Relaxed structures from a DFT study of Mn on Ge's site in GeO2 (P42/mnm)

They can include metastable forms and reference structures, such as a clean host or a free molecule. Learned potentials proposed many of the starting structures, and made any amorphous part.

A periodic cell (Ge47MnO96, net moment 3 μB), relaxed in HSE06:
144
Lattice="0 8.8155 8.5845 8.8155 0 -8.5845 0 8.8155 -8.5845" pbc="T T T"
O 7.464 7.465 -14.308
Ge 8.814 8.815 -14.307
O 7.961 5.261 -12.877
Ge 6.611 6.611 -12.876
O 5.261 7.961 -12.877
O 7.961 9.668 -12.876
Ge 8.812 4.411 -11.446
O 7.463 7.464 -11.45
Ge 4.41 8.812 -11.446
Ge 8.814 8.815 -11.444
O 5.759 10.165 -11.445
O 7.464 11.872 -11.445
O 7.956 5.267 -10.015
Mn 6.611 6.611 -10.014
O 5.266 7.956 -10.015
O 3.558 9.665 -10.015
O 7.962 9.67 -10.015
Ge 6.611 11.018 -10.015
O 5.261 12.369 -10.015
O 7.961 14.077 -10.015
O 7.463 3.058 -8.584
Ge 4.407 4.408 -8.585
Ge 8.812 4.411 -8.583
O 5.759 5.759 -8.579
O 3.058 7.464 -8.584
O 7.463 7.464 -8.579
Ge 4.41 8.812 -8.583
Ge 8.814 8.815 -8.585
O 5.759 10.165 -8.584
O 7.464 11.872 -8.584
O 7.962 0.854 -7.153
Ge 6.611 2.204 -7.153
O 5.261 3.555 -7.153
O 3.554 5.262 -7.153
O 7.961 5.261 -7.152
Ge 2.203 6.612 -7.153
Ge 6.611 6.611 -7.153
O 0.853 7.962 -7.153
O 5.261 7.961 -7.152
O 3.554 9.668 -7.154
O 7.961 9.668 -7.153
Ge 2.203 11.019 -7.153
Ge 6.611 11.019 -7.153
O 5.26 12.369 -7.153
O 7.962 14.076 -7.153
Ge 6.611 15.427 -7.154
O 5.757 1.351 -5.723
O 3.057 3.057 -5.722
O 7.465 3.057 -5.722
Ge 4.408 4.408 -5.722
O 1.35 5.758 -5.723
O 5.758 5.758 -5.721
O 3.056 7.465 -5.722
O 7.464 7.465 -5.721
Ge 4.407 8.816 -5.722
Ge 8.814 8.815 -5.722
O 1.35 10.166 -5.722
O 5.757 10.166 -5.722
O 3.057 11.873 -5.722
O 7.465 11.872 -5.723
Ge 4.408 13.224 -5.723
O 5.758 14.574 -5.724
O 3.554 0.853 -4.291
Ge 2.203 2.204 -4.291
Ge 6.611 2.204 -4.291
O 0.853 3.554 -4.291
O 5.26 3.554 -4.291
O 3.553 5.261 -4.291
O 7.962 5.261 -4.291
Ge 2.203 6.611 -4.291
Ge 6.611 6.611 -4.291
O 0.852 7.961 -4.291
O 5.26 7.962 -4.291
O 3.553 9.669 -4.291
O 7.962 9.669 -4.291
Ge 2.203 11.019 -4.291
Ge 6.611 11.019 -4.291
O 0.853 12.369 -4.291
O 5.261 12.37 -4.291
O 3.554 14.077 -4.291
O 3.056 3.057 -2.86
Ge 4.407 4.408 -2.86
O 1.349 5.759 -2.861
O 5.758 5.758 -2.86
O 3.056 7.465 -2.861
O 7.464 7.465 -2.86
Ge 4.407 8.815 -2.861
O 1.35 10.166 -2.861
O 5.758 10.166 -2.861
O 3.057 11.873 -2.861
O 7.463 11.874 -2.861
Ge -0.001 13.223 -2.861
Ge 4.407 13.223 -2.86
O 1.35 14.574 -2.861
O 5.759 14.575 -2.865
O 3.058 16.279 -2.861
Ge 2.203 2.204 -1.43
O 0.849 3.558 -1.43
O 3.553 5.261 -1.43
Ge 2.202 6.612 -1.43
Ge 6.611 6.611 -1.43
O 0.854 7.963 -1.43
O 5.261 7.962 -1.43
O 3.554 9.669 -1.43
O 7.961 9.669 -1.43
Ge 2.203 11.019 -1.43
Ge 6.61 11.02 -1.43
O 0.853 12.37 -1.43
O 5.26 12.369 -1.43
O 3.553 14.076 -1.43
Ge 2.204 15.426 -1.43
O 0.853 16.777 -1.43
Ge -0.001 0 0
O 1.35 1.35 0
O 3.056 3.057 0
Ge 4.407 4.408 0
O 1.349 5.759 0
O 5.758 5.758 0
O 3.056 7.465 0.001
O 7.464 7.465 0
Ge 4.407 8.815 0.001
O 1.35 10.166 0.001
O 5.758 10.166 0.001
O 3.057 11.873 0.001
Ge -0.001 13.223 0.001
O 1.35 14.574 0.001
O 0.852 3.554 1.431
O 3.553 5.261 1.431
Ge 2.203 6.611 1.431
O 0.852 7.961 1.431
O 5.26 7.962 1.431
O 3.553 9.669 1.431
Ge 2.203 11.019 1.431
O 0.853 12.369 1.431
Ge 0 4.407 2.863
O 1.35 5.758 2.862
O 3.056 7.465 2.862
Ge 4.407 8.816 2.862
O 1.35 10.166 2.862
Ge 0 13.223 2.862
Ge 2.203 6.612 4.293
O 0.853 7.962 4.293
Ge -0.001 8.815 5.724
O 1.35 10.166 5.724

A periodic cell (Ge47MnO96, charge -1, net moment 4 μB), relaxed in HSE06:
144
Lattice="0 8.8155 8.5845 8.8155 0 -8.5845 0 8.8155 -8.5845" pbc="T T T"
O 7.465 7.465 -14.308
O 7.967 5.267 -12.879
Ge 6.614 6.615 -12.877
O 5.274 7.97 -12.883
O 7.963 9.668 -12.879
Ge 6.611 11.02 -12.872
Ge 8.812 4.406 -11.447
O 7.469 7.469 -11.444
Ge 4.391 8.8 -11.45
Ge 8.814 8.817 -11.446
O 5.756 10.165 -11.445
O 7.466 11.875 -11.445
O 7.966 5.264 -10.015
Ge 6.608 6.612 -10.015
O 5.261 7.96 -10.015
O 3.551 9.67 -10.015
O 7.962 9.669 -10.015
Ge 6.611 11.02 -10.015
O 5.26 12.371 -10.015
O 7.961 14.08 -10.015
O 7.47 3.063 -8.57
Ge 8.812 4.406 -8.582
O 5.779 5.754 -8.578
O 7.469 7.469 -8.585
Ge 4.391 8.8 -8.58
Ge 8.814 8.817 -8.583
O 5.756 10.165 -8.585
O 7.466 11.875 -8.585
O 3.072 7.481 -8.541
O 7.956 0.86 -7.151
Ge 6.611 2.205 -7.15
O 5.266 3.55 -7.151
O 3.563 5.252 -7.156
O 7.967 5.267 -7.15
Ge 2.203 6.612 -7.165
Ge 6.614 6.615 -7.153
O 0.843 7.972 -7.156
O 7.963 9.668 -7.15
Ge 2.206 11.023 -7.153
Ge 6.611 11.02 -7.157
O 5.259 12.372 -7.15
Ge 6.608 15.425 -7.153
O 5.274 7.97 -7.147
O 3.561 9.683 -7.147
O 7.948 14.07 -7.147
O 5.758 1.351 -5.721
O 3.056 3.058 -5.724
O 7.464 3.058 -5.721
Ge 4.404 4.412 -5.728
O 1.351 5.76 -5.72
O 5.757 5.759 -5.724
O 3.056 7.465 -5.72
O 7.465 7.465 -5.721
Ge 0.003 8.813 -5.728
Ge 4.405 8.814 -5.724
O 1.35 10.166 -5.724
O 5.758 10.167 -5.724
O 3.056 11.874 -5.721
O 7.464 11.873 -5.724
Ge 4.404 13.227 -5.717
O 5.757 14.575 -5.721
O 3.561 0.868 -4.298
Ge 2.206 2.208 -4.292
O 0.858 3.561 -4.295
O 5.259 3.556 -4.295
O 3.553 5.262 -4.292
O 7.948 5.255 -4.298
Ge 2.203 6.612 -4.294
Ge 6.608 6.61 -4.292
O 0.853 7.962 -4.292
O 5.255 7.957 -4.295
O 3.548 9.664 -4.295
O 7.956 9.675 -4.294
Ge 2.2 11.017 -4.292
Ge 6.611 11.02 -4.295
O 0.846 12.357 -4.298
O 5.266 12.365 -4.294
O 3.563 14.068 -4.289
Ge 2.203 15.428 -4.28
O 3.06 3.062 -2.86
Ge 4.408 4.408 -2.862
O 1.35 5.759 -2.861
O 5.753 5.755 -2.86
O 3.056 7.465 -2.861
O 7.443 7.471 -2.868
Ge 4.41 8.819 -2.863
Ge 8.796 8.835 -2.852
O 1.346 10.162 -2.86
O 5.752 10.161 -2.875
O 3.062 11.852 -2.868
O 7.47 11.879 -2.875
Ge 0.015 13.24 -2.865
Ge 4.426 13.205 -2.852
O 1.335 14.559 -2.904
O 5.779 14.569 -2.868
O 3.072 16.296 -2.904
Ge 2.203 2.201 -1.43
O 0.855 3.559 -1.43
O 3.553 5.263 -1.43
Ge 2.203 6.612 -1.43
Ge 6.614 6.612 -1.43
O 0.854 7.962 -1.43
O 5.257 7.96 -1.43
O 3.551 9.666 -1.43
O 7.913 9.718 -1.43
Ge 2.203 11.023 -1.43
Ge 6.611 11.02 -1.43
O 5.309 12.322 -1.43
O 0.855 12.37 -1.43
O 3.643 13.988 -1.43
Mn 2.203 15.428 -1.43
O 0.764 16.867 -1.43
O 1.345 1.372 0.007
O 3.06 3.062 -0.001
Ge 4.408 4.408 0.001
O 1.35 5.759 0.001
O 5.753 5.755 -0.001
O 3.056 7.465 0.001
O 7.443 7.471 0.007
Ge 4.41 8.819 0.002
Ge 8.796 8.835 -0.009
O 1.346 10.162 -0.001
O 5.752 10.161 0.015
O 3.062 11.852 0.007
Ge 0.015 13.24 0.005
Ge 4.426 13.205 -0.009
O 1.335 14.559 0.043
O 0.858 3.561 1.434
O 3.553 5.262 1.431
Ge 2.203 6.612 1.434
O 0.853 7.962 1.431
O 5.255 7.957 1.434
O 3.548 9.664 1.434
Ge 2.2 11.017 1.432
O 0.846 12.357 1.438
Ge 0.001 4.41 2.863
O 1.351 5.76 2.86
O 3.056 7.465 2.86
Ge 0.003 8.813 2.868
Ge 4.405 8.814 2.863
O 1.35 10.166 2.863
Ge 0.001 13.226 2.861
O 0.843 7.972 4.296
O 1.345 10.188 5.717

A periodic cell (Ge47MnO96, net moment 3 μB), relaxed in DD-r2SCAN (24.9% exact exchange):
144
Lattice="0 8.7384 8.5328 8.7384 0 -8.5328 0 8.7384 -8.5328" pbc="T T T"
O 7.402 7.403 -14.222
Ge 8.737 8.738 -14.22
O 7.889 5.218 -12.799
Ge 6.553 6.554 -12.799
O 5.217 7.89 -12.799
O 7.889 9.587 -12.798
Ge 8.736 4.371 -11.377
O 7.402 7.403 -11.383
Ge 4.37 8.737 -11.377
O 5.705 10.074 -11.376
O 7.402 11.772 -11.376
O 7.887 5.22 -9.954
Mn 6.553 6.554 -9.954
O 5.22 7.888 -9.954
O 3.522 9.585 -9.954
O 7.89 9.588 -9.954
Ge 6.553 10.923 -9.954
O 5.217 12.259 -9.954
O 7.889 13.957 -9.954
O 7.401 3.034 -8.532
Ge 4.368 4.369 -8.532
Ge 8.736 4.371 -8.53
O 5.704 5.705 -8.524
O 3.033 7.402 -8.532
O 7.402 7.403 -8.524
Ge 4.37 8.737 -8.53
O 5.705 10.074 -8.532
O 7.402 11.772 -8.532
O 7.889 0.85 -7.11
Ge 6.553 2.185 -7.109
O 5.217 3.521 -7.109
O 3.52 5.218 -7.109
O 7.889 5.218 -7.108
Ge 2.184 6.554 -7.109
Ge 6.553 6.554 -7.108
O 0.848 7.89 -7.11
O 5.217 7.89 -7.108
O 3.52 9.587 -7.11
O 7.889 9.587 -7.109
Ge 2.184 10.923 -7.11
Ge 6.553 10.923 -7.109
O 5.217 12.259 -7.11
O 7.889 13.956 -7.11
Ge 6.553 15.292 -7.11
O 5.704 1.337 -5.687
O 3.033 3.034 -5.687
O 7.402 3.033 -5.687
Ge 4.369 4.37 -5.687
O 1.335 5.705 -5.687
O 5.704 5.705 -5.685
O 3.032 7.403 -5.687
O 7.402 7.403 -5.685
Ge 4.368 8.739 -5.687
Ge 8.737 8.738 -5.687
O 1.335 10.075 -5.687
O 5.704 10.075 -5.687
O 3.033 11.772 -5.687
O 7.402 11.772 -5.687
Ge 4.369 13.108 -5.687
O 5.704 14.444 -5.689
O 3.52 0.849 -4.265
Ge 2.184 2.185 -4.265
Ge 6.553 2.185 -4.265
O 0.848 3.521 -4.265
O 5.217 3.52 -4.265
O 3.519 5.218 -4.265
O 7.889 5.218 -4.265
Ge 2.184 6.554 -4.265
Ge 6.553 6.554 -4.264
O 0.848 7.89 -4.265
O 5.217 7.89 -4.265
O 3.52 9.588 -4.265
O 7.889 9.588 -4.265
Ge 2.184 10.923 -4.265
Ge 6.553 10.923 -4.265
O 0.848 12.259 -4.265
O 5.217 12.259 -4.265
O 3.52 13.957 -4.265
O 5.704 14.444 -2.85
O 3.032 3.034 -2.843
Ge 4.369 4.369 -2.843
O 1.334 5.706 -2.843
O 5.704 5.705 -2.843
O 3.032 7.403 -2.843
O 7.402 7.403 -2.843
Ge 0 8.739 -2.842
Ge 4.368 8.739 -2.843
O 1.335 10.075 -2.843
O 5.704 10.075 -2.843
O 3.032 11.772 -2.843
O 7.401 11.773 -2.843
Ge -0.001 13.108 -2.843
Ge 4.368 13.107 -2.842
O 1.336 14.444 -2.843
O 3.033 16.14 -2.843
Ge 2.184 2.185 -1.421
O 0.845 3.523 -1.421
O 3.519 5.218 -1.421
Ge 2.183 6.554 -1.421
Ge 6.553 6.554 -1.421
O 0.849 7.891 -1.421
O 5.217 7.89 -1.421
O 3.52 9.588 -1.421
O 7.889 9.588 -1.421
Ge 2.184 10.923 -1.421
Ge 6.553 10.924 -1.421
O 0.848 12.259 -1.421
O 5.216 12.259 -1.421
O 3.519 13.956 -1.421
Ge 2.185 15.292 -1.421
O 0.848 16.628 -1.421
Ge -0.001 0 0.001
O 1.335 1.336 0.001
O 3.032 3.033 0.001
Ge 4.368 4.37 0.001
O 1.334 5.706 0.001
O 5.704 5.705 0.001
O 3.032 7.403 0.001
O 7.402 7.403 0.001
Ge 0 8.739 0
Ge 4.368 8.739 0.001
O 1.335 10.075 0.001
O 5.704 10.075 0.001
O 3.032 11.772 0.001
Ge -0.001 13.108 0.001
O 1.336 14.444 0.001
O 0.848 3.521 1.423
O 3.519 5.218 1.423
Ge 2.184 6.554 1.423
O 0.848 7.89 1.423
O 5.217 7.89 1.423
O 3.52 9.588 1.423
Ge 2.184 10.923 1.424
O 0.848 12.259 1.423
Ge 0 4.369 2.846
O 1.336 5.705 2.846
O 3.032 7.403 2.845
Ge 4.368 8.739 2.845
O 1.335 10.075 2.846
Ge 0 13.108 2.845
Ge 2.184 6.554 4.268
O 0.848 7.89 4.268
Ge -0.001 8.739 5.69
O 1.335 10.075 5.69

A periodic cell (Ge47MnO96, charge -1, net moment 4 μB), relaxed in DD-r2SCAN (24.9% exact exchange):
144
Lattice="0 8.7384 8.5328 8.7384 0 -8.5328 0 8.7384 -8.5328" pbc="T T T"
O 7.402 7.402 -14.221
O 7.895 5.223 -12.801
Ge 6.556 6.557 -12.798
O 5.232 7.898 -12.805
O 7.89 9.586 -12.801
Ge 6.553 10.923 -12.795
Ge 8.736 4.367 -11.378
O 7.406 7.406 -11.375
Ge 4.355 8.725 -11.38
Ge 8.737 8.739 -11.377
O 5.703 10.073 -11.375
O 7.403 11.773 -11.375
O 7.893 5.22 -9.954
Ge 6.549 6.554 -9.954
O 5.218 7.888 -9.954
O 3.518 9.588 -9.954
O 7.889 9.587 -9.954
Ge 6.553 10.923 -9.954
O 5.217 12.259 -9.954
O 7.888 13.958 -9.954
O 7.407 3.039 -8.518
Ge 8.736 4.367 -8.53
O 5.725 5.7 -8.525
O 3.049 7.42 -8.484
O 7.406 7.406 -8.533
Ge 4.355 8.725 -8.527
Ge 8.737 8.739 -8.531
O 5.703 10.073 -8.532
O 7.403 11.773 -8.532
Ge 4.369 13.107 -8.531
O 7.884 0.854 -7.107
Ge 6.553 2.185 -7.107
O 5.222 3.516 -7.107
O 3.529 5.209 -7.111
O 7.895 5.223 -7.107
Ge 2.184 6.554 -7.12
Ge 6.556 6.557 -7.109
O 0.839 7.899 -7.111
O 5.232 7.898 -7.102
O 3.528 9.602 -7.102
O 7.89 9.586 -7.107
Ge 2.187 10.926 -7.109
Ge 6.553 10.923 -7.112
O 5.216 12.26 -7.107
O 7.874 13.948 -7.102
Ge 6.55 15.29 -7.109
O 5.705 1.337 -5.686
O 3.032 3.034 -5.689
O 7.401 3.033 -5.686
Ge 4.365 4.373 -5.693
O 1.336 5.706 -5.684
O 5.704 5.706 -5.689
O 3.031 7.402 -5.685
O 7.403 7.402 -5.686
Ge 0.002 8.735 -5.693
Ge 4.367 8.737 -5.689
O 1.336 10.074 -5.689
O 5.705 10.075 -5.689
O 3.032 11.773 -5.686
O 7.402 11.772 -5.689
Ge 4.365 13.111 -5.682
O 5.704 14.444 -5.686
O 3.528 0.864 -4.272
Ge 2.187 2.188 -4.266
O 0.853 3.526 -4.268
O 5.216 3.522 -4.268
O 3.52 5.218 -4.265
O 7.874 5.21 -4.272
Ge 2.184 6.554 -4.268
Ge 6.55 6.551 -4.266
O 0.848 7.89 -4.265
O 5.211 7.885 -4.268
O 3.514 9.582 -4.268
O 7.884 9.592 -4.268
Ge 2.181 10.92 -4.266
Ge 6.553 10.923 -4.268
O 0.84 12.244 -4.272
O 5.222 12.254 -4.268
O 3.529 13.947 -4.263
Ge 2.184 15.293 -4.254
O 5.699 10.069 -2.857
O 7.407 11.777 -2.857
O 1.318 14.427 -2.89
O 3.05 16.158 -2.891
O 3.036 3.038 -2.842
Ge 4.369 4.369 -2.844
O 1.336 5.706 -2.843
O 5.7 5.702 -2.842
O 3.032 7.402 -2.843
O 7.381 7.408 -2.85
Ge 4.371 8.741 -2.845
Ge 8.72 8.757 -2.834
O 1.332 10.07 -2.842
O 3.038 11.751 -2.85
Ge 0.013 13.121 -2.848
Ge 4.387 13.09 -2.834
O 5.725 14.438 -2.85
Ge 2.183 2.181 -1.421
O 0.85 3.525 -1.421
O 3.519 5.219 -1.421
Ge 2.184 6.554 -1.421
Ge 6.557 6.554 -1.421
O 0.849 7.889 -1.421
O 5.213 7.888 -1.421
O 3.518 9.583 -1.421
O 7.843 9.633 -1.421
Ge 2.184 10.927 -1.421
Ge 6.553 10.923 -1.421
O 5.263 12.213 -1.421
O 0.85 12.259 -1.421
O 3.609 13.867 -1.421
Mn 2.184 15.292 -1.421
O 0.759 16.717 -1.421
O 1.33 1.357 0.008
O 3.036 3.038 0
O 1.336 5.706 0.001
O 5.7 5.702 0
O 3.032 7.402 0.001
O 7.381 7.408 0.008
Ge 4.37 8.741 0.003
Ge 8.719 8.757 -0.008
O 1.332 10.07 0
O 5.699 10.069 0.015
O 3.038 11.751 0.008
Ge 0.013 13.121 0.006
Ge 4.387 13.09 -0.008
O 1.318 14.427 0.049
O 0.853 3.526 1.426
O 3.52 5.218 1.423
Ge 2.184 6.554 1.426
O 0.848 7.89 1.423
O 5.211 7.885 1.426
O 3.515 9.582 1.426
Ge 2.181 10.92 1.424
O 0.84 12.244 1.43
Ge 0.001 4.371 2.847
O 1.336 5.706 2.843
O 3.031 7.402 2.843
Ge 4.367 8.737 2.847
O 1.336 10.074 2.847
Ge 0.001 13.109 2.844
Ge 0.002 8.735 2.851
O 0.839 7.899 4.269
O 1.33 10.095 5.683

A periodic cell (Ge47MnO96, net moment 3 μB), relaxed in r2SCAN:
144
Lattice="0 8.8232 8.6103 8.8232 0 -8.6103 0 8.8232 -8.6103" pbc="T T T"
O 7.472 7.473 -14.351
Ge 8.822 8.823 -14.35
O 7.967 5.268 -12.915
Ge 6.617 6.618 -12.915
O 5.267 7.968 -12.915
O 7.967 9.679 -12.914
Ge 8.82 4.414 -11.48
O 7.472 7.473 -11.485
Ge 4.413 8.821 -11.48
O 5.762 10.173 -11.479
O 7.472 11.885 -11.479
O 7.965 5.27 -10.044
Mn 6.617 6.618 -10.044
O 5.269 7.966 -10.044
O 3.558 9.676 -10.044
O 7.968 9.68 -10.044
Ge 6.617 11.029 -10.044
O 5.267 12.379 -10.044
O 7.967 14.091 -10.044
O 7.471 3.062 -8.609
Ge 4.411 4.412 -8.61
Ge 8.82 4.414 -8.608
O 5.761 5.762 -8.603
O 3.061 7.472 -8.609
O 7.472 7.473 -8.603
Ge 4.413 8.821 -8.608
O 5.762 10.173 -8.609
O 7.472 11.885 -8.609
O 7.967 0.856 -7.174
Ge 6.617 2.206 -7.174
O 5.267 3.557 -7.174
O 3.556 5.268 -7.174
O 7.967 5.268 -7.173
Ge 2.205 6.618 -7.174
Ge 6.617 6.618 -7.174
O 0.855 7.968 -7.174
O 5.267 7.968 -7.173
O 3.556 9.679 -7.175
O 7.967 9.679 -7.174
Ge 2.205 11.029 -7.174
Ge 6.617 11.03 -7.174
O 5.266 12.379 -7.174
O 7.967 14.09 -7.174
Ge 6.617 15.441 -7.175
O 5.761 1.351 -5.739
O 3.06 3.062 -5.739
O 7.472 3.061 -5.739
Ge 4.411 4.412 -5.739
O 1.35 5.762 -5.739
O 5.761 5.762 -5.737
O 3.06 7.473 -5.739
O 7.472 7.473 -5.737
Ge 4.411 8.824 -5.739
Ge 8.822 8.823 -5.739
O 1.35 10.174 -5.739
O 5.761 10.174 -5.739
O 3.061 11.885 -5.739
O 7.472 11.884 -5.739
Ge 4.412 13.236 -5.739
O 5.761 14.586 -5.741
O 3.556 0.856 -4.303
Ge 2.205 2.206 -4.304
Ge 6.617 2.206 -4.304
O 0.854 3.557 -4.303
O 5.266 3.556 -4.303
O 3.555 5.267 -4.303
O 7.967 5.267 -4.304
Ge 2.205 6.618 -4.304
Ge 6.617 6.618 -4.303
O 0.854 7.968 -4.304
O 5.266 7.968 -4.304
O 3.555 9.679 -4.304
O 7.967 9.68 -4.303
Ge 2.205 11.029 -4.304
Ge 6.617 11.029 -4.304
O 0.855 12.379 -4.304
O 5.267 12.38 -4.304
O 3.556 14.091 -4.304
O 3.06 3.061 -2.868
Ge 4.411 4.412 -2.868
O 1.349 5.763 -2.869
O 5.761 5.762 -2.868
O 3.06 7.473 -2.869
O 7.472 7.473 -2.868
Ge -0.001 8.824 -2.868
Ge 4.411 8.824 -2.869
O 1.35 10.174 -2.869
O 5.761 10.174 -2.869
O 3.06 11.885 -2.869
O 7.471 11.886 -2.869
Ge -0.001 13.235 -2.869
Ge 4.411 13.235 -2.868
O 1.35 14.586 -2.869
O 5.761 14.585 -2.875
O 3.061 16.295 -2.869
Ge 2.205 2.206 -1.434
O 0.852 3.559 -1.434
O 3.555 5.267 -1.434
Ge 2.204 6.618 -1.434
Ge 6.617 6.618 -1.434
O 0.856 7.969 -1.434
O 5.266 7.968 -1.434
O 3.555 9.679 -1.434
O 7.967 9.68 -1.434
Ge 2.205 11.029 -1.434
Ge 6.616 11.03 -1.434
O 0.855 12.38 -1.434
O 5.265 12.379 -1.434
O 3.554 14.089 -1.434
Ge 2.206 15.44 -1.434
O 0.855 16.791 -1.434
Ge -0.001 0 0.001
O 1.35 1.351 0.001
O 3.06 3.062 0.001
Ge 4.411 4.412 0.001
O 1.349 5.763 0.001
O 5.761 5.762 0.001
O 3.06 7.473 0.001
O 7.472 7.473 0.001
Ge -0.001 8.824 0
Ge 4.411 8.824 0.001
O 1.35 10.174 0.002
O 5.761 10.174 0.001
O 3.06 11.885 0.002
Ge -0.001 13.235 0.001
O 1.35 14.586 0.001
O 0.854 3.557 1.436
O 3.555 5.267 1.436
Ge 2.205 6.618 1.436
O 0.854 7.968 1.436
O 5.266 7.968 1.436
O 3.555 9.679 1.436
Ge 2.205 11.029 1.436
O 0.855 12.379 1.436
Ge 0 4.412 2.872
O 1.35 5.762 2.872
O 3.06 7.473 2.871
Ge 4.411 8.824 2.871
O 1.35 10.174 2.872
Ge 0 13.235 2.871
Ge 2.205 6.618 4.306
O 0.855 7.968 4.307
Ge -0.001 8.824 5.742
O 1.35 10.174 5.742

A periodic cell (Ge47MnO96, charge -1, net moment 4 μB), relaxed in r2SCAN:
144
Lattice="0 8.8232 8.6103 8.8232 0 -8.6103 0 8.8232 -8.6103" pbc="T T T"
O 7.473 7.473 -14.351
O 7.973 5.273 -12.917
Ge 6.62 6.62 -12.915
O 5.281 7.976 -12.921
O 7.968 9.678 -12.918
Ge 6.617 11.029 -12.911
Ge 8.82 4.409 -11.481
O 7.477 7.477 -11.478
Ge 4.396 8.809 -11.484
Ge 8.822 8.824 -11.48
O 5.76 10.172 -11.478
O 7.474 11.886 -11.478
O 7.971 5.27 -10.044
Ge 6.613 6.618 -10.044
O 5.267 7.966 -10.044
O 3.554 9.68 -10.044
O 7.967 9.679 -10.044
Ge 6.617 11.029 -10.044
O 5.266 12.38 -10.044
O 7.966 14.092 -10.044
O 7.477 3.067 -8.595
Ge 8.82 4.409 -8.607
O 5.782 5.758 -8.603
O 3.075 7.488 -8.567
O 7.477 7.477 -8.61
Ge 4.396 8.809 -8.605
Ge 8.822 8.824 -8.608
O 5.76 10.172 -8.61
O 7.474 11.886 -8.61
Ge 4.412 13.235 -8.608
O 7.962 0.861 -7.172
Ge 6.617 2.206 -7.172
O 5.271 3.551 -7.172
O 3.564 5.258 -7.177
O 7.973 5.273 -7.171
Ge 2.205 6.617 -7.186
Ge 6.62 6.62 -7.174
O 0.846 7.977 -7.177
O 5.28 7.976 -7.168
O 3.563 9.693 -7.167
O 7.968 9.678 -7.171
Ge 2.208 11.033 -7.174
Ge 6.617 11.029 -7.177
O 5.265 12.381 -7.171
O 7.953 14.083 -7.167
Ge 6.614 15.438 -7.174
O 5.762 1.351 -5.738
O 3.06 3.062 -5.741
O 7.472 3.061 -5.738
Ge 4.408 4.415 -5.745
O 1.351 5.763 -5.737
O 5.761 5.763 -5.741
O 3.059 7.472 -5.737
O 7.473 7.473 -5.738
Ge 0.003 8.82 -5.745
Ge 4.409 8.822 -5.74
O 1.35 10.173 -5.74
O 5.761 10.174 -5.74
O 3.06 11.885 -5.738
O 7.472 11.884 -5.74
Ge 4.408 13.238 -5.733
O 5.761 14.586 -5.738
O 3.563 0.87 -4.311
Ge 2.208 2.209 -4.304
O 0.86 3.562 -4.307
O 5.265 3.557 -4.307
O 3.555 5.268 -4.304
O 7.953 5.26 -4.311
Ge 2.205 6.618 -4.307
Ge 6.614 6.615 -4.304
O 0.855 7.968 -4.304
O 5.261 7.962 -4.307
O 3.55 9.673 -4.307
O 7.962 9.684 -4.306
Ge 2.202 11.026 -4.304
Ge 6.617 11.029 -4.307
O 0.847 12.366 -4.311
O 5.271 12.375 -4.306
O 3.564 14.082 -4.301
Ge 2.205 15.441 -4.292
O 3.064 3.066 -2.868
Ge 4.412 4.411 -2.87
O 1.35 5.763 -2.869
O 5.757 5.759 -2.868
O 3.06 7.473 -2.869
O 7.452 7.478 -2.875
Ge 4.413 8.826 -2.871
Ge 8.805 8.841 -2.859
O 1.346 10.169 -2.868
O 5.756 10.169 -2.883
O 3.065 11.864 -2.875
O 7.477 11.89 -2.883
Ge 0.014 13.25 -2.873
Ge 4.429 13.217 -2.859
O 1.335 14.571 -2.911
O 5.782 14.581 -2.875
O 3.076 16.312 -2.912
Ge 2.205 2.203 -1.434
O 0.857 3.56 -1.434
O 3.555 5.268 -1.434
Ge 2.205 6.618 -1.434
Ge 6.62 6.617 -1.434
O 0.856 7.967 -1.434
O 5.263 7.966 -1.434
O 3.553 9.675 -1.434
O 7.92 9.726 -1.434
Ge 2.205 11.033 -1.434
Ge 6.617 11.029 -1.434
O 5.314 12.332 -1.434
O 0.856 12.379 -1.434
O 3.642 14.004 -1.434
Mn 2.205 15.441 -1.434
O 0.769 16.877 -1.434
O 1.345 1.371 0.008
O 3.064 3.066 0
O 1.35 5.763 0.001
O 5.757 5.759 0
O 3.06 7.473 0.001
O 7.452 7.478 0.008
Ge 4.414 8.826 0.003
Ge 8.805 8.841 -0.009
O 1.346 10.169 0
O 5.756 10.169 0.015
O 3.065 11.864 0.008
Ge 0.014 13.25 0.006
Ge 4.429 13.217 -0.009
O 1.334 14.57 0.044
O 0.86 3.562 1.439
O 3.555 5.268 1.437
Ge 2.205 6.618 1.439
O 0.855 7.968 1.437
O 5.261 7.963 1.439
O 3.55 9.673 1.439
Ge 2.202 11.026 1.437
O 0.847 12.365 1.443
Ge 0.001 4.414 2.872
O 1.351 5.763 2.869
O 3.059 7.472 2.869
Ge 0.003 8.82 2.878
Ge 4.409 8.822 2.872
O 1.35 10.173 2.873
Ge 0.001 13.237 2.87
O 0.846 7.977 4.309
O 1.345 10.194 5.735
